Relaxed structures from a DFT study of SiH3(NMe2) adsorbed on bare Mo(110)

They can include metastable forms and reference structures, such as a clean host or a free molecule. Learned potentials proposed many of the starting structures, and made any amorphous part.

A slab (C2H9Mo64NSi), relaxed in r2SCAN+rVV10 with the first 32 atoms held:
77
Lattice="10.8912 0 0 -3.6304 10.2683 0 0 0 28" pbc="T T F"
Mo 0.908 1.284 5
Mo 3.63 1.284 5
Mo 6.353 1.284 5
Mo 9.076 1.284 5
Mo 0 3.851 5
Mo 2.723 3.851 5
Mo 5.446 3.851 5
Mo 8.168 3.851 5
Mo -0.908 6.418 5
Mo 1.815 6.418 5
Mo 4.538 6.418 5
Mo 7.261 6.418 5
Mo -1.815 8.985 5
Mo 0.908 8.985 5
Mo 3.63 8.985 5
Mo 6.353 8.985 5
Mo 0 0 7.223
Mo 2.723 0 7.223
Mo 5.446 0 7.223
Mo 8.168 0 7.223
Mo -0.908 2.567 7.223
Mo 1.815 2.567 7.223
Mo 4.538 2.567 7.223
Mo 7.261 2.567 7.223
Mo -1.815 5.134 7.223
Mo 0.908 5.134 7.223
Mo 3.63 5.134 7.223
Mo 6.353 5.134 7.223
Mo -2.723 7.701 7.223
Mo 0 7.701 7.223
Mo 2.723 7.701 7.223
Mo 5.446 7.701 7.223
Mo 6.35 1.285 9.449
Mo 2.716 3.826 9.437
Mo -0.91 6.421 9.448
Mo 4.53 6.423 9.429
Mo 6.375 9 9.435
Mo 0.909 1.283 9.466
Mo 3.634 1.281 9.451
Mo 9.07 1.288 9.467
Mo -0.007 3.854 9.466
Mo 5.442 3.854 9.461
Mo 8.166 3.852 9.455
Mo 1.815 6.404 9.455
Mo 7.256 6.419 9.461
Mo -1.811 8.982 9.45
Mo 0.915 8.98 9.454
Mo 3.644 8.989 9.458
Mo 0.008 -0.001 11.577
Mo 5.432 0.022 11.602
Mo 8.155 0.017 11.578
Mo 4.559 2.545 11.596
Mo -0.908 2.565 11.595
Mo 1.817 2.562 11.578
Mo 7.257 2.583 11.6
Mo 0.885 5.136 11.574
Mo 3.635 5.107 11.629
Mo 6.376 5.122 11.613
Mo 9.062 5.133 11.6
Mo -2.691 7.69 11.597
Mo -0.026 7.706 11.603
Mo 2.647 7.747 11.649
Mo 5.479 7.71 11.632
Mo -0.904 10.265 11.588
H 3.348 5.198 13.417
H 5.233 8.069 13.385
Si 4.2 6.684 13.507
H 2.765 7.648 13.481
N 4.488 6.511 15.179
H 6.134 7.815 15.243
H 2.932 5.121 15.451
C 5.466 7.284 15.921
C 3.638 5.707 16.039
H 6.073 6.619 16.545
H 4.244 5.016 16.635
H 4.982 8.018 16.578
H 3.066 6.339 16.73

A slab (C2H9Mo64NSi), relaxed in r2SCAN+rVV10 with the first 32 atoms held:
77
Lattice="10.8912 0 0 -3.6304 10.2683 0 0 0 28" pbc="T T F"
Mo 0.908 1.284 5
Mo 3.63 1.284 5
Mo 6.353 1.284 5
Mo 9.076 1.284 5
Mo 0 3.851 5
Mo 2.723 3.851 5
Mo 5.446 3.851 5
Mo 8.168 3.851 5
Mo -0.908 6.418 5
Mo 1.815 6.418 5
Mo 4.538 6.418 5
Mo 7.261 6.418 5
Mo -1.815 8.985 5
Mo 0.908 8.985 5
Mo 3.63 8.985 5
Mo 6.353 8.985 5
Mo 0 0 7.223
Mo 2.723 0 7.223
Mo 5.446 0 7.223
Mo 8.168 0 7.223
Mo -0.908 2.567 7.223
Mo 1.815 2.567 7.223
Mo 4.538 2.567 7.223
Mo 7.261 2.567 7.223
Mo -1.815 5.134 7.223
Mo 0.908 5.134 7.223
Mo 3.63 5.134 7.223
Mo 6.353 5.134 7.223
Mo -2.723 7.701 7.223
Mo 0 7.701 7.223
Mo 2.723 7.701 7.223
Mo 5.446 7.701 7.223
Mo 0.903 1.263 9.441
Mo -0.013 3.835 9.438
Mo 2.702 3.852 9.447
Mo 4.561 6.431 9.432
Mo 7.265 6.415 9.449
Mo -1.812 8.978 9.445
Mo 0.9 8.982 9.45
Mo 3.634 1.281 9.456
Mo 6.353 1.28 9.455
Mo 9.074 1.285 9.46
Mo 5.441 3.853 9.461
Mo 8.163 3.852 9.45
Mo -0.902 6.411 9.456
Mo 1.827 6.416 9.459
Mo 3.625 8.986 9.463
Mo 6.35 8.982 9.463
Mo -0.003 0.026 11.583
Mo 8.182 0.001 11.6
Mo 1.804 2.548 11.606
Mo 4.57 2.537 11.628
Mo 7.242 2.559 11.6
Mo 9.976 2.574 11.587
Mo 6.389 5.118 11.597
Mo 9.031 5.141 11.604
Mo 3.679 5.155 11.624
Mo -2.709 7.718 11.581
Mo -0.009 7.722 11.608
Mo 2.717 7.716 11.575
Mo 5.459 7.708 11.573
Mo -0.886 10.251 11.611
Mo 1.838 10.262 11.593
Mo 0.816 5.184 11.677
H 3.063 1.613 12.706
Si 2.26 4.26 13.461
H 3.607 5.257 13.469
H 0.948 5.377 13.5
N 2.281 3.812 15.104
H 4.373 3.668 15.182
H 0.188 3.78 15.246
H 3.518 2.215 15.736
C 3.495 3.313 15.725
H 0.979 2.288 15.787
C 1.061 3.383 15.766
H 1.047 3.75 16.797
H 3.562 3.669 16.758

A slab (C2H9Mo64NSi), relaxed in r2SCAN+rVV10 with the first 32 atoms held:
77
Lattice="10.8912 0 0 -3.6304 10.2683 0 0 0 28" pbc="T T F"
Mo 0.908 1.284 5
Mo 3.63 1.284 5
Mo 6.353 1.284 5
Mo 9.076 1.284 5
Mo 0 3.851 5
Mo 2.723 3.851 5
Mo 5.446 3.851 5
Mo 8.168 3.851 5
Mo -0.908 6.418 5
Mo 1.815 6.418 5
Mo 4.538 6.418 5
Mo 7.261 6.418 5
Mo -1.815 8.985 5
Mo 0.908 8.985 5
Mo 3.63 8.985 5
Mo 6.353 8.985 5
Mo 0 0 7.223
Mo 2.723 0 7.223
Mo 5.446 0 7.223
Mo 8.168 0 7.223
Mo -0.908 2.567 7.223
Mo 1.815 2.567 7.223
Mo 4.538 2.567 7.223
Mo 7.261 2.567 7.223
Mo -1.815 5.134 7.223
Mo 0.908 5.134 7.223
Mo 3.63 5.134 7.223
Mo 6.353 5.134 7.223
Mo -2.723 7.701 7.223
Mo 0 7.701 7.223
Mo 2.723 7.701 7.223
Mo 5.446 7.701 7.223
Mo 3.619 1.261 9.424
Mo -0.006 3.852 9.441
Mo -0.897 6.417 9.446
Mo 7.279 6.436 9.424
Mo 0.912 8.975 9.447
Mo 3.627 8.989 9.441
Mo 0.902 1.285 9.453
Mo 6.35 1.284 9.463
Mo 9.073 1.286 9.461
Mo 2.72 3.844 9.456
Mo 5.439 3.855 9.454
Mo 8.166 3.853 9.462
Mo 1.826 6.41 9.459
Mo 4.543 6.422 9.456
Mo -1.817 8.986 9.454
Mo 6.35 8.99 9.453
Mo 2.706 0.015 11.576
Mo 4.497 2.516 11.625
Mo -0.9 2.557 11.582
Mo 1.815 2.573 11.59
Mo -1.783 5.125 11.602
Mo 0.9 5.133 11.618
Mo 6.388 5.19 11.625
Mo -0.026 7.72 11.568
Mo 2.721 7.708 11.618
Mo 5.44 7.699 11.59
Mo 8.149 7.712 11.575
Mo 1.834 10.241 11.602
Mo -3.621 10.261 11.602
Mo 4.55 10.264 11.582
Mo 7.275 2.557 11.677
Mo 3.611 5.148 11.681
H 5.728 1.577 12.735
H 7.683 4.344 12.735
H 2.311 6.067 12.755
Si 5.142 4.066 13.434
N 5.402 3.887 15.102
H 4.196 2.179 15.243
H 6.62 5.587 15.229
C 4.882 2.762 15.859
C 6.296 4.752 15.85
H 5.692 2.102 16.189
H 7.188 4.204 16.181
H 4.343 3.115 16.745
H 5.79 5.15 16.736

A slab (C2H9Mo64NSi), relaxed in rev-vdW-DF2 with the first 32 atoms held:
77
Lattice="10.9054 0 0 -3.6351 10.2817 0 0 0 28.0364" pbc="T T F"
Mo 0.909 1.286 5.007
Mo 3.635 1.286 5.007
Mo 6.361 1.286 5.007
Mo 9.088 1.286 5.007
Mo 0 3.856 5.007
Mo 2.727 3.856 5.007
Mo 5.453 3.856 5.007
Mo 8.179 3.856 5.007
Mo -0.909 6.426 5.007
Mo 1.817 6.426 5.007
Mo 4.544 6.426 5.007
Mo 7.27 6.426 5.007
Mo -1.817 8.997 5.007
Mo 0.909 8.997 5.007
Mo 3.635 8.997 5.007
Mo 6.361 8.997 5.007
Mo 0 0 7.232
Mo 2.727 0 7.232
Mo 5.453 0 7.232
Mo 8.179 0 7.232
Mo -0.909 2.57 7.232
Mo 1.817 2.57 7.232
Mo 4.544 2.57 7.232
Mo 7.27 2.57 7.232
Mo -1.817 5.141 7.232
Mo 0.909 5.141 7.232
Mo 3.635 5.141 7.232
Mo 6.361 5.141 7.232
Mo -2.727 7.711 7.232
Mo 0 7.711 7.232
Mo 2.727 7.711 7.232
Mo 5.453 7.711 7.232
Mo 3.629 1.264 9.443
Mo 5.44 3.864 9.448
Mo 7.288 6.438 9.444
Mo 0.905 1.289 9.473
Mo 6.358 1.289 9.468
Mo 9.087 1.285 9.462
Mo -0.005 3.857 9.457
Mo 2.735 3.851 9.477
Mo 8.174 3.858 9.468
Mo -0.907 6.426 9.461
Mo 1.831 6.416 9.465
Mo 4.552 6.42 9.477
Mo -1.817 8.996 9.475
Mo 0.91 8.994 9.461
Mo 3.633 9.001 9.457
Mo 6.357 8.999 9.473
Mo 0 0 11.605
Mo 8.177 0.007 11.61
Mo 4.559 2.548 11.65
Mo 7.304 2.546 11.611
Mo 1.798 2.565 11.582
Mo 9.989 2.57 11.61
Mo -1.8 5.131 11.607
Mo 0.879 5.145 11.597
Mo 6.386 5.134 11.65
Mo -2.721 7.709 11.593
Mo -0.001 7.711 11.604
Mo 2.713 7.737 11.597
Mo 5.451 7.732 11.582
Mo -0.905 10.277 11.592
Mo 1.832 10.267 11.607
Mo 3.553 5.199 11.711
H 4.306 2.571 13.459
H 6.281 5.365 13.46
Si 5.252 3.997 13.634
N 3.768 5.045 14.007
H 2.454 3.385 14.269
H 4.895 6.837 14.27
C 2.671 4.362 14.723
H 1.756 4.978 14.678
C 4.045 6.308 14.724
H 3.16 6.966 14.679
H 5.812 3.603 14.971
H 2.942 4.208 15.785
H 4.282 6.103 15.786

A slab (C2H9Mo64NSi), relaxed in vdW-DF2 with the first 32 atoms held:
77
Lattice="11.1831 0 0 -3.7277 10.5435 0 0 0 28.7504" pbc="T T F"
Mo 0.932 1.318 5.134
Mo 3.727 1.318 5.134
Mo 6.523 1.318 5.134
Mo 9.319 1.318 5.134
Mo 0 3.954 5.134
Mo 2.796 3.954 5.134
Mo 5.592 3.954 5.134
Mo 8.387 3.954 5.134
Mo -0.932 6.59 5.134
Mo 1.864 6.59 5.134
Mo 4.66 6.59 5.134
Mo 7.456 6.59 5.134
Mo -1.864 9.226 5.134
Mo 0.932 9.226 5.134
Mo 3.727 9.226 5.134
Mo 6.523 9.226 5.134
Mo 0 0 7.417
Mo 2.796 0 7.417
Mo 5.592 0 7.417
Mo 8.387 0 7.417
Mo -0.932 2.636 7.417
Mo 1.864 2.636 7.417
Mo 4.66 2.636 7.417
Mo 7.456 2.636 7.417
Mo -1.864 5.272 7.417
Mo 0.932 5.272 7.417
Mo 3.727 5.272 7.417
Mo 6.523 5.272 7.417
Mo -2.796 7.907 7.417
Mo 0 7.907 7.417
Mo 2.796 7.907 7.417
Mo 5.592 7.907 7.417
Mo 0.929 1.322 9.716
Mo 3.724 1.298 9.687
Mo 6.516 1.323 9.712
Mo 9.321 1.317 9.702
Mo 2.809 3.949 9.73
Mo -0.006 3.956 9.699
Mo 5.577 3.964 9.706
Mo 8.381 3.959 9.712
Mo -0.931 6.59 9.704
Mo 1.879 6.579 9.707
Mo 4.669 6.579 9.73
Mo 7.473 6.6 9.686
Mo -1.864 9.226 9.718
Mo 0.932 9.225 9.703
Mo 3.724 9.23 9.699
Mo 6.519 9.227 9.716
Mo 0 0.001 11.9
Mo 8.385 0.006 11.906
Mo 1.846 2.624 11.872
Mo 7.504 2.601 11.897
Mo 10.245 2.636 11.906
Mo -1.853 5.265 11.901
Mo 0.904 5.277 11.893
Mo -2.791 7.909 11.888
Mo 0 7.908 11.898
Mo 2.782 7.933 11.893
Mo 5.598 7.929 11.871
Mo -0.931 10.54 11.888
Mo 1.874 10.537 11.901
Mo 4.683 2.614 11.968
Mo 6.554 5.256 11.966
Mo 3.618 5.351 12.03
H 4.484 2.678 13.814
H 6.434 5.417 13.813
Si 5.407 4.086 14.01
N 3.935 5.136 14.433
H 2.59 3.491 14.714
H 5.056 6.943 14.705
C 2.839 4.439 15.185
H 1.945 5.069 15.197
C 4.238 6.403 15.177
H 3.353 7.046 15.183
H 6.015 3.655 15.302
H 3.15 4.248 16.22
H 4.517 6.178 16.215

A slab (C2H9Mo64NSi), relaxed in rev-vdW-DF2 with the first 32 atoms held:
77
Lattice="10.9054 0 0 -3.6351 10.2817 0 0 0 28.0364" pbc="T T F"
Mo 0.909 1.286 5.007
Mo 3.635 1.286 5.007
Mo 6.361 1.286 5.007
Mo 9.088 1.286 5.007
Mo 0 3.856 5.007
Mo 2.727 3.856 5.007
Mo 5.453 3.856 5.007
Mo 8.179 3.856 5.007
Mo -0.909 6.426 5.007
Mo 1.817 6.426 5.007
Mo 4.544 6.426 5.007
Mo 7.27 6.426 5.007
Mo -1.817 8.997 5.007
Mo 0.909 8.997 5.007
Mo 3.635 8.997 5.007
Mo 6.361 8.997 5.007
Mo 0 0 7.232
Mo 2.727 0 7.232
Mo 5.453 0 7.232
Mo 8.179 0 7.232
Mo -0.909 2.57 7.232
Mo 1.817 2.57 7.232
Mo 4.544 2.57 7.232
Mo 7.27 2.57 7.232
Mo -1.817 5.141 7.232
Mo 0.909 5.141 7.232
Mo 3.635 5.141 7.232
Mo 6.361 5.141 7.232
Mo -2.727 7.711 7.232
Mo 0 7.711 7.232
Mo 2.727 7.711 7.232
Mo 5.453 7.711 7.232
Mo 3.626 1.263 9.434
Mo 7.288 6.442 9.435
Mo 0.903 1.287 9.465
Mo 6.358 1.286 9.473
Mo 9.084 1.288 9.471
Mo 2.725 3.849 9.467
Mo -0.006 3.858 9.452
Mo 5.445 3.861 9.466
Mo 8.177 3.858 9.473
Mo -0.899 6.425 9.455
Mo 1.828 6.418 9.468
Mo 4.549 6.43 9.467
Mo -1.819 8.997 9.466
Mo 0.913 8.987 9.455
Mo 3.631 9.001 9.451
Mo 6.358 9.001 9.465
Mo 2.711 0.014 11.589
Mo 4.503 2.52 11.638
Mo -0.899 2.559 11.598
Mo 1.817 2.574 11.603
Mo -1.786 5.131 11.617
Mo 0.895 5.14 11.632
Mo 6.394 5.196 11.638
Mo -0.024 7.728 11.58
Mo 2.723 7.724 11.632
Mo 5.449 7.711 11.603
Mo 8.16 7.721 11.589
Mo -3.627 10.275 11.617
Mo 1.837 10.254 11.616
Mo 4.558 10.276 11.598
Mo 7.29 2.556 11.683
Mo 3.606 5.163 11.684
H 5.732 1.58 12.757
H 7.69 4.35 12.757
H 2.316 6.074 12.78
Si 5.114 4.09 13.459
N 5.344 3.929 15.146
H 4.185 2.175 15.263
H 6.511 5.676 15.278
C 4.836 2.791 15.899
C 6.193 4.834 15.907
H 5.663 2.156 16.266
H 7.098 4.316 16.275
H 4.253 3.136 16.771
H 5.646 5.232 16.78

A slab (C2H9Mo64NSi), relaxed in vdW-DF2 with the first 32 atoms held:
77
Lattice="11.1831 0 0 -3.7277 10.5435 0 0 0 28.7504" pbc="T T F"
Mo 0.932 1.318 5.134
Mo 3.727 1.318 5.134
Mo 6.523 1.318 5.134
Mo 9.319 1.318 5.134
Mo 0 3.954 5.134
Mo 2.796 3.954 5.134
Mo 5.592 3.954 5.134
Mo 8.387 3.954 5.134
Mo -0.932 6.59 5.134
Mo 1.864 6.59 5.134
Mo 4.66 6.59 5.134
Mo 7.456 6.59 5.134
Mo -1.864 9.226 5.134
Mo 0.932 9.226 5.134
Mo 3.727 9.226 5.134
Mo 6.523 9.226 5.134
Mo 0 0 7.417
Mo 2.796 0 7.417
Mo 5.592 0 7.417
Mo 8.387 0 7.417
Mo -0.932 2.636 7.417
Mo 1.864 2.636 7.417
Mo 4.66 2.636 7.417
Mo 7.456 2.636 7.417
Mo -1.864 5.272 7.417
Mo 0.932 5.272 7.417
Mo 3.727 5.272 7.417
Mo 6.523 5.272 7.417
Mo -2.796 7.907 7.417
Mo 0 7.907 7.417
Mo 2.796 7.907 7.417
Mo 5.592 7.907 7.417
Mo 0.919 1.322 9.711
Mo 3.71 1.29 9.67
Mo 6.518 1.317 9.719
Mo 9.307 1.327 9.719
Mo -0.006 3.953 9.69
Mo 2.799 3.952 9.72
Mo 5.584 3.959 9.695
Mo 8.386 3.959 9.719
Mo -0.927 6.586 9.715
Mo 1.88 6.578 9.721
Mo 4.662 6.588 9.72
Mo 7.476 6.616 9.67
Mo -1.877 9.235 9.701
Mo 0.937 9.222 9.715
Mo 3.726 9.231 9.689
Mo 6.516 9.237 9.711
Mo 2.76 0.014 11.9
Mo 8.353 0.015 11.903
Mo 1.819 2.673 11.883
Mo 10.225 2.663 11.903
Mo -1.807 5.249 11.912
Mo 0.933 5.288 11.937
Mo -0.034 7.932 11.881
Mo 2.78 7.901 11.937
Mo 5.541 7.939 11.883
Mo 8.363 7.937 11.9
Mo -3.72 10.538 11.908
Mo 1.905 10.497 11.911
Mo 4.621 2.602 11.955
Mo 7.45 2.639 11.958
Mo 3.773 5.241 12.004
Mo 6.542 5.321 11.952
H 4.276 0.894 12.995
H 8.038 6.214 12.995
H 2.424 6.194 13.066
Si 5.543 3.99 13.804
N 5.63 3.944 15.53
H 4.534 2.143 15.692
H 6.737 5.739 15.669
C 5.035 2.865 16.337
C 6.33 4.969 16.324
H 5.807 2.338 16.912
H 7.156 4.524 16.892
H 4.299 3.271 17.042
H 5.642 5.443 17.034
